Relaxed surfaces of Tm3Co2Si7 (Cmmm)

Miller indices refer to the conventional cell with roughly a = 4.0 Å, b = 24.3 Å, c = 4.0 Å. A slab's termination, or an adsorbate's site, needn't be the most stable one. Unless it was free, the lattice is the bulk crystal's, which may come from another functional.

A (151) slab (6 Co, 21 Si and 9 Tm atoms), relaxed in RPBE with the first 12 atoms held:
36
Lattice="5.6927 0 0 1.3498 14.1535 0 0 0 21.9736" pbc="T T F"
Co 5.575 8.447 10.11
Si 1.291 12.333 10.724
Si 1.32 6.874 10.842
Si 4.167 6.875 10.843
Tm 2.729 9.617 10.791
Tm 2.758 4.293 10.987
Si 5.605 4.293 10.987
Si 1.35 1.71 11.131
Si 4.196 1.711 11.132
Si 5.575 10.406 11.249
Tm 4.137 13.121 11.183
Co 5.634 0.138 11.863
Co 2.697 9.959 7.803
Si 1.368 8.288 8.339
Si 4.059 8.286 8.334
Si 4.191 13.716 8.294
Tm 5.505 10.919 8.408
Tm 5.578 5.707 8.609
Si 2.727 6.245 8.67
Si 2.687 11.935 8.707
Tm 5.607 0.369 8.835
Si 4.409 3.038 8.801
Si 1.113 3.052 8.814
Co 2.762 1.59 9.343
Co 2.755 6.995 12.63
Tm 5.602 8.216 13.139
Si 1.108 5.547 13.173
Si 4.403 5.533 13.16
Si 2.79 2.34 13.304
Si 4.179 10.804 13.267
Tm 5.631 2.878 13.365
Si 1.457 0.299 13.64
Si 4.149 0.298 13.635
Tm 1.361 11.819 13.565
Si 2.675 9.023 13.679
Co 4.169 12.78 14.171

A (151) slab with N added as an adsorbate (6 Co, 1 N, 21 Si and 9 Tm atoms), relaxed in RPBE with the first 19 atoms held:
37
Lattice="5.6927 0 0 1.3498 14.1535 0 0 0 21.9736" pbc="T T F"
Co 2.697 9.959 6.553
Si 4.191 13.716 7.044
Si 1.368 8.288 7.089
Si 4.059 8.286 7.084
Tm 5.505 10.919 7.158
Tm 5.578 5.707 7.359
Si 2.727 6.245 7.42
Si 2.687 11.935 7.457
Tm 5.607 0.369 7.585
Si 4.409 3.038 7.551
Si 1.113 3.052 7.564
Co 2.762 1.59 8.093
Co 5.575 8.447 8.86
Tm 2.729 9.617 9.541
Si 1.291 12.333 9.474
Si 1.32 6.874 9.592
Si 4.167 6.875 9.593
Tm 2.758 4.293 9.737
Si 5.605 4.293 9.737
Si 1.379 1.684 9.889
Si 4.152 1.682 9.896
Si 5.519 10.429 9.974
Tm 4.117 13.155 10.046
Co 5.624 0.144 10.571
Co 2.766 6.96 11.363
Si 1.116 5.534 11.949
Si 4.431 5.527 11.895
Si 4.128 10.848 11.932
Si 2.779 2.279 12.037
Tm 5.669 8.271 11.996
Tm 5.628 2.866 12.102
Si 4.226 0.277 12.44
Si 1.327 0.276 12.457
Si 2.793 8.872 12.496
Tm 1.279 11.655 12.469
Co 4.135 12.813 12.883
N 1.386 9.577 13.154

A (151) slab with N added as an adsorbate (6 Co, 1 N, 21 Si and 9 Tm atoms), relaxed in RPBE with the first 19 atoms held:
37
Lattice="5.6927 0 0 1.3498 14.1535 0 0 0 21.9736" pbc="T T F"
Co 2.697 9.959 6.553
Si 4.191 13.716 7.044
Si 1.368 8.288 7.089
Si 4.059 8.286 7.084
Tm 5.505 10.919 7.158
Tm 5.578 5.707 7.359
Si 2.727 6.245 7.42
Si 2.687 11.935 7.457
Tm 5.607 0.369 7.585
Si 4.409 3.038 7.551
Si 1.113 3.052 7.564
Co 2.762 1.59 8.093
Co 5.575 8.447 8.86
Tm 2.729 9.617 9.541
Si 1.291 12.333 9.474
Si 1.32 6.874 9.592
Si 4.167 6.875 9.593
Tm 2.758 4.293 9.737
Si 5.605 4.293 9.737
Si 1.369 1.725 9.834
Si 4.192 1.692 9.901
Si 5.548 10.413 10.017
Tm 4.127 13.139 10.091
Co 5.701 0.173 10.599
Co 2.741 6.999 11.372
Si 1.05 5.546 11.904
Tm 5.548 8.207 11.909
Tm 5.762 2.854 12.137
Si 4.166 10.795 12.099
Si 4.209 5.545 12.174
Si 2.958 2.479 12.28
Tm 1.325 11.779 12.334
Si 2.623 9.035 12.422
Si 4.28 0.354 12.482
Si 1.292 0.273 12.58
N 3.862 3.933 12.687
Co 4.176 12.87 12.818

A (151) slab (6 Co, 21 Si and 9 Tm atoms), relaxed in RPBE with the first 19 atoms held:
36
Lattice="5.6927 0 0 1.3498 14.1535 0 0 0 21.9736" pbc="T T F"
Co 2.697 9.959 6.553
Si 4.191 13.716 7.044
Si 1.368 8.288 7.089
Si 4.059 8.286 7.084
Tm 5.505 10.919 7.158
Tm 5.578 5.707 7.359
Si 2.727 6.245 7.42
Si 2.687 11.935 7.457
Tm 5.607 0.369 7.585
Si 4.409 3.038 7.551
Si 1.113 3.052 7.564
Co 2.762 1.59 8.093
Co 5.575 8.447 8.86
Tm 2.729 9.617 9.541
Si 1.291 12.333 9.474
Si 1.32 6.874 9.592
Si 4.167 6.875 9.593
Tm 2.758 4.293 9.737
Si 5.605 4.293 9.737
Si 1.386 1.68 9.894
Si 4.165 1.677 9.892
Si 5.561 10.413 10.01
Tm 4.126 13.146 10.083
Co 5.636 0.145 10.597
Co 2.754 6.993 11.378
Si 1.108 5.543 11.922
Si 4.404 5.531 11.904
Tm 5.603 8.217 11.89
Si 2.79 2.267 12.038
Tm 5.631 2.876 12.101
Si 4.177 10.8 12.052
Tm 1.355 11.779 12.323
Si 2.67 9.018 12.425
Si 1.352 0.284 12.482
Si 4.256 0.281 12.474
Co 4.169 12.809 12.91

A (010) slab (2 Co, 7 Si and 3 Tm atoms), relaxed in RPBE with the first 7 atoms held:
12
Lattice="4.0045 0 0 0 4.046 0 0 0 25.3763" pbc="T T F"
Tm 0 0 6.47
Si 2.002 2.023 6.774
Si 2.002 0 8.572
Si 0 2.023 8.59
Co 0 0 9.551
Tm 2.002 2.023 10.905
Si 0 0 11.816
Si 2.002 0 13.192
Tm 0 2.023 14.078
Co 2.002 0 15.452
Si 0 0 16.385
Si 2.002 2.023 16.406

A (010) slab with N added as an adsorbate (4 Co, 1 N, 14 Si and 6 Tm atoms), relaxed in RPBE with the first 14 atoms held:
25
Lattice="4.0045 4.046 0 -4.0045 4.046 0 0 0 25.3763" pbc="T T F"
Tm 0 0 6.47
Tm 0 4.046 6.47
Si -2.002 2.023 6.774
Si 2.002 2.023 6.774
Si 0 2.023 8.59
Si -2.002 4.046 8.572
Si 2.002 4.046 8.572
Si 0 6.069 8.59
Co 0 0 9.551
Co 0 4.046 9.551
Tm -2.002 2.023 10.905
Tm 2.002 2.023 10.905
Si 0 0 11.816
Si 0 4.046 11.816
Si -2.002 4.046 13.196
Si 2.002 4.046 13.196
Tm 0 2.023 14.018
Tm 0 6.069 14.129
Co -2.002 4.046 15.491
Co 2.002 4.046 15.491
Si 0 0.203 16.386
Si -1.797 2.023 16.383
Si 1.797 2.023 16.383
Si 0 3.843 16.386
N 0 2.023 17.129

A (010) slab with N added as an adsorbate (4 Co, 1 N, 14 Si and 6 Tm atoms), relaxed in RPBE with the first 14 atoms held:
25
Lattice="4.0045 4.046 0 -4.0045 4.046 0 0 0 25.3763" pbc="T T F"
Tm 0 0 6.47
Tm 0 4.046 6.47
Si -2.002 2.023 6.774
Si 2.002 2.023 6.774
Si 0 2.023 8.59
Si -2.002 4.046 8.572
Si 2.002 4.046 8.572
Si 0 6.069 8.59
Co 0 0 9.551
Co 0 4.046 9.551
Tm -2.002 2.023 10.905
Tm 2.002 2.023 10.905
Si 0 0 11.816
Si 0 4.046 11.816
Si -2.017 4.06 13.22
Si 2.018 4.06 13.22
Tm 0 2.084 14.045
Tm 0 6.06 14.05
Co -2.05 3.971 15.517
Co 2.051 3.971 15.517
Si 0 0.388 16.305
Si 0 3.922 16.4
Si -1.6 6.015 16.456
Si 1.601 6.015 16.456
N 0.001 5.538 17.234

A (010) slab (4 Co, 14 Si and 6 Tm atoms), relaxed in RPBE with the first 14 atoms held:
24
Lattice="4.0045 4.046 0 -4.0045 4.046 0 0 0 25.3763" pbc="T T F"
Tm 0 0 6.47
Tm 0 4.046 6.47
Si -2.002 2.023 6.774
Si 2.002 2.023 6.774
Si 0 2.023 8.59
Si -2.002 4.046 8.572
Si 2.002 4.046 8.572
Si 0 6.069 8.59
Co 0 0 9.551
Co 0 4.046 9.551
Tm -2.002 2.023 10.905
Tm 2.002 2.023 10.905
Si 0 0 11.816
Si 0 4.046 11.816
Si -2.003 4.046 13.211
Si 2.003 4.046 13.211
Tm 0 6.067 13.936
Tm 0 2.025 14.236
Co -2.001 4.048 15.48
Co 2.001 4.048 15.48
Si 0 4.39 16.371
Si -1.726 6.071 16.368
Si 1.726 6.071 16.368
Si 0 7.757 16.355

A (151) slab with O added as an adsorbate (6 Co, 1 O, 21 Si and 9 Tm atoms), relaxed in RPBE with the first 19 atoms held:
37
Lattice="5.6927 0 0 1.3498 14.1535 0 0 0 21.9736" pbc="T T F"
Co 2.697 9.959 6.553
Si 4.191 13.716 7.044
Si 1.368 8.288 7.089
Si 4.059 8.286 7.084
Tm 5.505 10.919 7.158
Tm 5.578 5.707 7.359
Si 2.727 6.245 7.42
Si 2.687 11.935 7.457
Tm 5.607 0.369 7.585
Si 4.409 3.038 7.551
Si 1.113 3.052 7.564
Co 2.762 1.59 8.093
Co 5.575 8.447 8.86
Tm 2.729 9.617 9.541
Si 1.291 12.333 9.474
Si 1.32 6.874 9.592
Si 4.167 6.875 9.593
Tm 2.758 4.293 9.737
Si 5.605 4.293 9.737
Si 1.386 1.676 9.896
Si 4.152 1.675 9.897
Si 5.549 10.407 10.009
Tm 4.119 13.17 10.08
Co 5.625 0.137 10.575
Co 2.759 6.987 11.377
Si 1.116 5.539 11.946
Si 4.424 5.54 11.901
Si 2.778 2.212 12.03
Tm 5.683 8.254 11.967
Si 4.136 10.846 11.968
Tm 5.622 2.869 12.096
Si 2.816 8.92 12.431
Tm 1.299 11.646 12.436
Si 4.289 0.249 12.486
Si 1.275 0.252 12.497
Co 4.139 12.816 12.894
O 1.446 9.551 13.235

A (151) slab with O added as an adsorbate (6 Co, 1 O, 21 Si and 9 Tm atoms), relaxed in RPBE with the first 19 atoms held:
37
Lattice="5.6927 0 0 1.3498 14.1535 0 0 0 21.9736" pbc="T T F"
Co 2.697 9.959 6.553
Si 4.191 13.716 7.044
Si 1.368 8.288 7.089
Si 4.059 8.286 7.084
Tm 5.505 10.919 7.158
Tm 5.578 5.707 7.359
Si 2.727 6.245 7.42
Si 2.687 11.935 7.457
Tm 5.607 0.369 7.585
Si 4.409 3.038 7.551
Si 1.113 3.052 7.564
Co 2.762 1.59 8.093
Co 5.575 8.447 8.86
Tm 2.729 9.617 9.541
Si 1.291 12.333 9.474
Si 1.32 6.874 9.592
Si 4.167 6.875 9.593
Tm 2.758 4.293 9.737
Si 5.605 4.293 9.737
Si 1.295 1.691 9.81
Si 4.112 1.654 9.931
Si 5.559 10.408 10.01
Tm 4.127 13.152 10.109
Co 5.619 0.144 10.615
Co 2.758 6.988 11.368
Si 4.399 5.526 11.903
Si 1.107 5.554 11.91
Tm 5.608 8.209 11.888
Si 2.73 2.217 12.007
Tm 5.688 2.89 12.114
Si 4.195 10.767 12.063
Tm 1.381 11.709 12.334
Si 2.678 8.996 12.429
Si 1.357 0.201 12.472
Si 4.386 0.129 12.578
Co 4.203 12.77 12.916
O 4.032 1.8 13.151

A (151) slab with CO added as an adsorbate (1 C, 6 Co, 1 O, 21 Si and 9 Tm atoms), relaxed in RPBE with the first 19 atoms held:
38
Lattice="5.6927 0 0 1.3498 14.1535 0 0 0 21.9736" pbc="T T F"
Co 2.697 9.959 6.553
Si 4.191 13.716 7.044
Si 1.368 8.288 7.089
Si 4.059 8.286 7.084
Tm 5.505 10.919 7.158
Tm 5.578 5.707 7.359
Si 2.727 6.245 7.42
Si 2.687 11.935 7.457
Tm 5.607 0.369 7.585
Si 4.409 3.038 7.551
Si 1.113 3.052 7.564
Co 2.762 1.59 8.093
Co 5.575 8.447 8.86
Tm 2.729 9.617 9.541
Si 1.291 12.333 9.474
Si 1.32 6.874 9.592
Si 4.167 6.875 9.593
Tm 2.758 4.293 9.737
Si 5.605 4.293 9.737
Si 1.378 1.684 9.893
Si 4.17 1.685 9.889
Si 5.56 10.425 10.01
Tm 4.127 13.124 9.981
Co 5.627 0.146 10.62
Co 2.757 7.004 11.381
Si 4.41 5.544 11.902
Si 1.11 5.552 11.924
Tm 5.606 8.229 11.892
Si 4.182 10.839 12.034
Si 2.789 2.368 12.06
Tm 5.625 2.873 12.103
Si 1.483 0.329 12.343
Si 4.098 0.289 12.368
Si 2.682 9.037 12.424
Tm 1.367 11.833 12.381
Co 4.105 12.787 13.064
C 3.903 12.458 14.775
O 3.776 12.258 15.921

A (010) slab with O added as an adsorbate (4 Co, 1 O, 14 Si and 6 Tm atoms), relaxed in RPBE with the first 14 atoms held:
25
Lattice="4.0045 4.046 0 -4.0045 4.046 0 0 0 25.3763" pbc="T T F"
Tm 0 0 6.47
Tm 0 4.046 6.47
Si -2.002 2.023 6.774
Si 2.002 2.023 6.774
Si 0 2.023 8.59
Si -2.002 4.046 8.572
Si 2.002 4.046 8.572
Si 0 6.069 8.59
Co 0 0 9.551
Co 0 4.046 9.551
Tm -2.002 2.023 10.905
Tm 2.002 2.023 10.905
Si 0 0 11.816
Si 0 4.046 11.816
Si -2.006 4.039 13.182
Si 2.007 4.035 13.273
Tm -0.035 1.993 13.994
Tm -0.012 6.04 14.146
Co -1.954 4.113 15.418
Co 2.086 4.121 15.643
Si 1.676 2.022 16.323
Si -0.003 3.707 16.329
Si -2.089 2.125 16.521
Si 0.106 7.933 16.526
O 0.702 6.739 17.642

A (010) slab with O added as an adsorbate (4 Co, 1 O, 14 Si and 6 Tm atoms), relaxed in RPBE with the first 14 atoms held:
25
Lattice="4.0045 4.046 0 -4.0045 4.046 0 0 0 25.3763" pbc="T T F"
Si 0 0 6.467
Si -2.002 2.023 6.466
Si 2.002 2.023 6.466
Si 0 4.046 6.467
Co -2.002 4.046 7.405
Co 2.002 4.046 7.405
Tm 0 2.023 8.792
Tm 0 6.069 8.792
Si -2.002 4.046 9.658
Si 2.002 4.046 9.658
Si 0 0 11.06
Si 0 4.046 11.06
Tm -2.002 2.023 11.972
Tm 2.002 2.023 11.972
Co 0.012 4.01 13.332
Co -0.012 8.056 13.332
Si 0.091 1.981 14.313
Si -2.002 4.177 14.275
Si -0.091 6.027 14.313
Si 2.002 4.046 14.387
Si 2.002 2.066 15.968
Tm -3.771 3.876 16.556
Tm -0.233 3.876 16.556
Si 2.002 5.514 17.311
O -2.002 3.156 17.688

A (010) slab (4 Co, 14 Si and 6 Tm atoms), relaxed in RPBE with the first 14 atoms held:
24
Lattice="4.0045 4.046 0 -4.0045 4.046 0 0 0 25.3763" pbc="T T F"
Si 0 0 6.467
Si -2.002 2.023 6.466
Si 2.002 2.023 6.466
Si 0 4.046 6.467
Co -2.002 4.046 7.405
Co 2.002 4.046 7.405
Tm 0 2.023 8.792
Tm 0 6.069 8.792
Si -2.002 4.046 9.658
Si 2.002 4.046 9.658
Si 0 0 11.06
Si 0 4.046 11.06
Tm -2.002 2.023 11.972
Tm 2.002 2.023 11.972
Co 0 0.001 13.342
Co 0 4.047 13.342
Si 0.107 2.024 14.312
Si 2.002 3.928 14.321
Si -2.002 4.166 14.32
Si -0.107 6.07 14.312
Si 2.002 2.023 16.012
Tm 0 0 16.501
Tm 0 4.046 16.501
Si 2.002 6.068 17.129

A (010) slab with CO added as an adsorbate (1 C, 4 Co, 1 O, 14 Si and 6 Tm atoms), relaxed in RPBE with the first 14 atoms held:
26
Lattice="4.0045 4.046 0 -4.0045 4.046 0 0 0 25.3763" pbc="T T F"
Tm 0 0 6.47
Tm 0 4.046 6.47
Si -2.002 2.023 6.774
Si 2.002 2.023 6.774
Si 0 2.023 8.59
Si -2.002 4.046 8.572
Si 2.002 4.046 8.572
Si 0 6.069 8.59
Co 0 0 9.551
Co 0 4.046 9.551
Tm -2.002 2.023 10.905
Tm 2.002 2.023 10.905
Si 0 0 11.816
Si 0 4.046 11.816
Si 1.992 4.043 13.188
Si -1.985 4.056 13.232
Tm -0.011 1.982 14.114
Tm 0.022 6.132 14.086
Co 1.967 3.971 15.431
Co -2.001 4.005 15.526
Si 0.009 4.205 16.212
Si -0.035 8.029 16.45
Si -1.728 1.969 16.503
Si 1.798 2.021 16.49
C -0.217 1.446 17.526
O 0.865 2.117 18.035

A (010) slab with CO added as an adsorbate (1 C, 4 Co, 1 O, 14 Si and 6 Tm atoms), relaxed in RPBE with the first 14 atoms held:
26
Lattice="4.0045 4.046 0 -4.0045 4.046 0 0 0 25.3763" pbc="T T F"
Tm 0 0 6.47
Tm 0 4.046 6.47
Si -2.002 2.023 6.774
Si 2.002 2.023 6.774
Si 0 2.023 8.59
Si -2.002 4.046 8.572
Si 2.002 4.046 8.572
Si 0 6.069 8.59
Co 0 0 9.551
Co 0 4.046 9.551
Tm -2.002 2.023 10.905
Tm 2.002 2.023 10.905
Si 0 0 11.816
Si 0 4.046 11.816
Si -1.996 4.032 13.221
Si 1.997 4.064 13.178
Tm -0.057 6.119 14.024
Tm 0.046 1.99 14.144
Co 2.053 3.999 15.43
Co -1.985 4.019 15.515
Si 0.052 4.206 16.196
Si 1.856 6.013 16.193
Si -1.812 6.039 16.543
Si 0.024 7.876 16.552
C -0.709 6.769 18.053
O -0.569 6.62 19.233

A (171) slab (10 Co, 35 Si and 15 Tm atoms), relaxed in r2SCAN with the first 24 atoms held:
60
Lattice="5.616 0 0 -1.5067 15.5834 0 0 0 26.6267" pbc="T T F"
Si -0.176 14.776 11.239
Tm -0.088 1.855 11.593
Si 1.301 4.534 11.961
Si 4.109 4.533 11.961
Co 2.661 11.27 12.008
Tm -0.117 7.083 12.224
Si 2.691 7.083 12.224
Co 2.72 2.896 12.439
Si 1.272 9.633 12.487
Si 4.08 9.632 12.486
Tm -0.147 12.312 12.854
Si 4.051 14.973 13.208
Si 2.661 13.006 13.419
Tm 2.749 0.084 13.772
Si 1.331 2.762 14.14
Si 4.139 2.763 14.14
Co -0.117 9.499 14.187
Si -0.088 5.312 14.403
Tm 2.72 5.312 14.403
Co -0.059 1.125 14.618
Si 1.301 7.861 14.665
Si 4.109 7.862 14.666
Tm 2.691 10.541 15.034
Si 1.272 13.202 15.387
Co 2.619 14.748 7.816
Si 1.023 13.43 8.093
Si 4.219 13.424 8.092
Tm 1.288 0.385 8.575
Si 4.106 1.062 8.924
Si -0.019 2.91 8.86
Tm 2.686 3.567 9.52
Si 1.506 6.175 9.931
Si 3.87 6.186 9.942
Co -0.172 13.039 9.865
Tm 2.668 8.825 10.147
Co -0.12 4.697 10.204
Si -0.141 9.3 10.17
Si 1.154 11.333 10.344
Si 4.159 11.325 10.352
Tm 2.633 14.024 10.586
Si 2.746 1.13 11.031
Si -0.129 11.25 15.592
Tm 4.081 13.865 16.027
Si 4.185 0.95 16.319
Si 1.35 0.951 16.314
Si 2.74 3.15 16.287
Co 2.711 7.699 16.428
Tm -0.068 3.541 16.547
Si 1.092 6.206 16.686
Si 4.332 6.193 16.68
Co 1.276 14.933 16.824
Tm -0.103 8.813 17.108
Si 4.119 11.307 17.657
Si 2.612 9.506 17.754
Tm 1.33 12.243 18.096
Si -0.03 1.38 18.591
Tm 2.779 1.763 18.636
Si -0.17 14.892 18.592
Si 2.758 14.872 18.585
Co 4.133 13.19 18.702

A (191) slab (12 Co, 42 Si and 18 Tm atoms), relaxed in r2SCAN with the first 30 atoms held:
72
Lattice="5.616 0 0 1.272 17.4904 0 0 0 28.275" pbc="T T F"
Si 1.213 14.668 11.804
Si 4.021 14.667 11.803
Tm 2.691 5.033 11.89
Tm 5.411 17.28 12.502
Si 1.272 7.645 12.588
Si 4.08 7.646 12.589
Co 5.499 5.961 12.859
Si 1.331 0.408 13.149
Si 2.72 2.386 13.185
Tm 2.661 10.142 13.167
Si 5.469 10.142 13.167
Co 5.44 14.324 13.475
Si 1.243 12.639 13.745
Si 4.051 12.64 13.745
Tm 5.528 3.005 13.831
Tm 2.632 15.251 14.444
Si 1.301 5.617 14.53
Si 4.109 5.617 14.53
Co 2.72 3.932 14.8
Si 5.557 0.358 15.126
Si 2.691 8.114 15.108
Tm 5.499 8.114 15.108
Si 5.44 15.87 15.09
Co 2.661 12.295 15.416
Si 1.272 10.611 15.687
Si 4.08 10.61 15.686
Tm 2.749 0.976 15.773
Tm 5.469 13.223 16.385
Si 1.331 3.588 16.471
Si 4.139 3.589 16.472
Co 1.289 2.823 7.826
Si 2.891 1.479 7.927
Si 5.303 1.487 7.929
Tm 4.061 3.948 8.721
Si 1.26 4.583 9.145
Si 2.762 6.421 9.309
Tm 2.605 14.201 9.395
Si 5.412 14.569 9.474
Co 4.11 0.86 9.64
Si 4.092 16.592 9.862
Si 6.711 16.598 9.86
Tm 5.465 6.997 10.049
Tm 1.301 1.775 10.473
Si 1.035 9.549 10.806
Si 4.278 9.537 10.79
Co 2.657 8.03 10.865
Si 4.106 2.438 11.222
Si 5.524 4.385 11.245
Tm 5.444 12.161 11.257
Si 2.638 12.486 11.527
Co 2.604 16.353 11.508
Si 5.522 5.77 16.748
Co 5.556 1.904 16.767
Tm 2.716 6.095 17.018
Si 2.636 13.871 17.03
Si 4.054 15.818 17.053
Co 5.503 10.226 17.41
Si 1.509 8.707 17.469
Si 3.882 8.719 17.485
Tm 1.243 16.481 17.802
Tm 2.696 11.259 18.226
Si 1.449 1.658 18.415
Si 4.068 1.664 18.413
Co 4.05 17.396 18.635
Si 2.748 3.688 18.801
Tm 5.555 4.055 18.88
Si 5.398 11.835 18.966
Si 1.284 13.673 19.13
Tm 4.099 14.308 19.554
Si 2.857 16.769 20.346
Si 5.269 16.777 20.348
Co 1.255 15.433 20.449

A (001) slab (6 Co, 21 Si and 9 Tm atoms), relaxed in r2SCAN with the first 12 atoms held:
36
Lattice="3.9503 0 0 -1.9752 12.0939 0 0 0 25.2796" pbc="T T F"
Tm 0 0 11.642
Si 1.975 2.145 11.642
Co 0 3.114 11.642
Si 0 5.35 11.642
Si 1.975 6.744 11.642
Co 1.975 8.98 11.642
Si 0 9.949 11.642
Si 1.975 0 13.638
Si 0 2.144 13.638
Tm 1.975 4.455 13.638
Tm 0 7.638 13.638
Si 1.975 9.95 13.638
Si 1.975 2.207 7.494
Si 0 5.348 7.528
Si 1.975 6.746 7.528
Si 0 9.887 7.494
Tm 0 0 7.667
Co 0 3.121 7.789
Co 1.975 8.973 7.789
Si 1.975 0 9.616
Tm 1.975 4.446 9.593
Tm 0 7.648 9.593
Si 0 2.103 9.661
Si 1.975 9.991 9.661
Si 1.975 2.082 15.392
Si 0 10.012 15.392
Tm 0 0 15.518
Co 0 3.084 15.721
Si 0 5.362 15.661
Si 1.975 6.732 15.661
Co 1.975 9.01 15.721
Tm 1.975 4.207 17.45
Tm 0 7.887 17.45
Si 1.975 0 17.598
Si 0 1.883 17.702
Si 1.975 10.211 17.702

A (021) slab (12 Co, 42 Si and 18 Tm atoms), relaxed in r2SCAN with the first 26 atoms held:
72
Lattice="3.9503 0 0 0 25.4712 0 0 0 26.672" pbc="T T F"
Tm 0 1.251 11.441
Tm 1.975 13.987 11.441
Tm 1.975 6.108 11.94
Tm 0 18.843 11.94
Si 0 11.95 12.113
Si 1.975 24.686 12.113
Co 1.975 11.03 12.417
Co 0 23.766 12.417
Si 0 3.913 12.664
Si 1.975 16.648 12.664
Si 1.975 8.907 13.118
Si 0 21.642 13.118
Si 1.975 1.877 13.336
Si 0 14.612 13.336
Si 0 7.583 13.554
Si 1.975 20.318 13.554
Si 1.975 12.577 14.008
Si 0 25.312 14.008
Co 0 5.459 14.255
Co 1.975 18.195 14.255
Si 1.975 4.539 14.559
Si 0 17.275 14.559
Tm 0 10.381 14.733
Tm 1.975 23.117 14.733
Tm 0 2.502 15.231
Tm 1.975 15.238 15.231
Tm 0 25.177 7.787
Si 1.975 22.992 8.028
Tm 1.975 4.689 8.529
Si 0 11.124 8.484
Tm 0 17.194 8.536
Si 0 2.53 8.724
Co 1.975 9.905 8.686
Si 1.975 15.002 8.761
Co 0 22.496 8.758
Si 1.975 7.653 9.13
Si 0 13.486 9.137
Si 0 20.294 9.093
Si 1.975 1.056 9.228
Si 1.975 19.001 9.724
Si 0 6.376 9.762
Si 1.975 11.343 10.229
Si 0 24.048 10.259
Co 0 4.168 10.385
Co 1.975 16.809 10.36
Tm 0 9.154 10.872
Tm 1.975 21.821 10.879
Si 1.975 3.357 11.101
Si 0 16.093 11.189
Si 1.975 0.396 15.484
Si 0 13.133 15.572
Tm 1.975 7.335 15.8
Tm 0 20.139 15.793
Co 1.975 12.322 16.287
Co 0 25.152 16.312
Si 0 5.146 16.443
Si 1.975 17.913 16.413
Si 1.975 10.113 16.91
Si 0 22.96 16.948
Si 0 15.433 17.444
Si 1.975 3.003 17.535
Si 0 8.837 17.542
Si 1.975 21.666 17.579
Si 0 1.487 17.911
Si 1.975 13.96 17.948
Co 1.975 19.464 17.914
Co 0 6.585 17.986
Tm 0 11.801 18.143
Tm 1.975 24.767 18.136
Si 1.975 5.366 18.188
Si 0 18.968 18.644
Tm 1.975 16.783 18.885

A (023) slab (16 Co, 56 Si and 24 Tm atoms), relaxed in r2SCAN with the first 37 atoms held:
96
Lattice="3.9503 0 0 -1.9752 36.5005 0 0 0 25.707" pbc="T T F"
Si 1.975 7.14 10.88
Si 0 5.754 11.033
Si 1.975 24.697 10.957
Si 0 22.567 11.191
Co 0 3.531 11.277
Si 1.975 2.568 11.383
Tm 1.975 20.269 11.444
Tm 0 0.437 11.618
Tm 0 17.105 11.792
Si 0 34.805 11.852
Si 1.975 14.807 12.045
Co 1.975 33.842 11.958
Si 1.975 31.619 12.203
Si 0 12.676 12.279
Si 0 30.234 12.355
Si 1.975 10.545 12.514
Co 0 28.011 12.6
Si 1.975 27.048 12.706
Tm 0 8.247 12.766
Tm 0 24.916 12.941
Tm 1.975 5.084 13.115
Si 1.975 22.784 13.175
Co 0 21.821 13.281
Si 0 2.786 13.367
Si 0 19.598 13.526
Si 1.975 0.655 13.602
Si 1.975 18.212 13.678
Si 1.975 35.024 13.836
Co 1.975 15.989 13.923
Si 0 15.026 14.029
Tm 0 32.727 14.089
Tm 1.975 12.894 14.263
Tm 1.975 29.563 14.437
Si 0 10.763 14.498
Co 1.975 9.8 14.604
Si 0 27.265 14.69
Si 1.975 7.577 14.848
Si 0 34.088 7.503
Tm 1.975 36.286 7.779
Si 1.975 14.232 8.013
Tm 0 16.389 8.126
Si 1.975 31.233 8.093
Co 1.975 33.47 8.143
Si 0 11.456 8.342
Si 0 29.821 8.273
Si 1.975 10.027 8.454
Si 1.975 26.635 8.614
Co 0 27.614 8.775
Tm 0 7.951 8.937
Tm 0 24.47 9.019
Si 1.975 22.245 9.065
Si 0 2.391 9.269
Tm 1.975 4.601 9.31
Si 0 19.158 9.326
Si 1.975 0.864 9.43
Co 0 21.373 9.429
Si 1.975 17.79 9.745
Co 1.975 15.532 9.891
Si 1.975 34.625 9.937
Tm 0 32.316 10.062
Tm 1.975 12.417 10.277
Si 0 14.542 10.381
Tm 1.975 29.121 10.393
Si 0 10.34 10.631
Co 1.975 9.339 10.673
Si 0 26.786 10.745
Si 0 6.24 14.997
Si 1.975 25.186 14.95
Si 0 23.038 15.139
Co 0 4.026 15.188
Si 1.975 3.032 15.283
Tm 1.975 20.697 15.49
Si 0 35.295 15.532
Tm 0 0.927 15.586
Tm 0 17.454 15.823
Si 1.975 15.171 15.984
Co 1.975 34.29 15.975
Si 1.975 32.035 16.138
Co 0 28.451 16.457
Tm 0 8.803 16.582
Si 1.975 11.108 16.601
Si 0 12.752 16.559
Si 0 30.67 16.55
Si 1.975 27.553 16.797
Tm 1.975 5.416 16.949
Tm 0 25.342 16.884
Co 0 22.188 17.103
Si 1.975 23.154 17.317
Si 0 3.338 17.407
Si 1.975 1.911 17.539
Si 0 19.997 17.634
Si 0 14.992 17.668
Si 1.975 18.575 17.695
Co 1.975 16.26 17.807
Tm 0 33.428 17.759
Si 1.975 35.583 17.849
